Relaxed crystal structures

LiCaSb (P4/nmm), relaxed in r2SCAN:
{"group": "P4/nmm", "origin": 2, "cell": {"a": 4.525, "c": 7.337}, "sites": [["Li", "2a", 0.75, 0.25, 0], ["Ca", "2c", 0.25, 0.25, 0.6708], ["Sb", "2c", 0.25, 0.25, 0.2351]]}

CaScSbS (P4/nmm), relaxed in r2SCAN:
{"group": "P4/nmm", "origin": 2, "cell": {"a": 4.097, "c": 11.587}, "sites": [["Sc", "2c", 0.25, 0.25, 0.1403], ["S", "2c", 0.25, 0.25, 0.3744], ["Ca", "2c", 0.25, 0.25, 0.618], ["Sb", "2c", 0.25, 0.25, 0.8826]]}

Ca3Sb2S3 (P4/nmm), relaxed in r2SCAN:
{"group": "P4/nmm", "origin": 2, "cell": {"a": 4.141, "c": 24.009}, "sites": [["Sb", "2c", 0.25, 0.25, 0.0697], ["Ca", "2c", 0.25, 0.25, 0.2093], ["S", "2c", 0.25, 0.25, 0.3244], ["Ca", "2c", 0.25, 0.25, 0.4415], ["S", "2c", 0.25, 0.25, 0.5589], ["Ca", "2c", 0.25, 0.25, 0.6768], ["S", "2c", 0.25, 0.25, 0.7949], ["Sb", "2c", 0.25, 0.25, 0.9492]]}

LiCaSbS (P4/nmm), relaxed in r2SCAN:
{"group": "P4/nmm", "origin": 2, "cell": {"a": 4.149, "c": 10.3}, "sites": [["Ca", "2c", 0.25, 0.25, 0.257], ["Li", "2a", 0.75, 0.25, 0], ["Sb", "2b", 0.75, 0.25, 0.5], ["S", "2c", 0.25, 0.25, 0.8694]]}
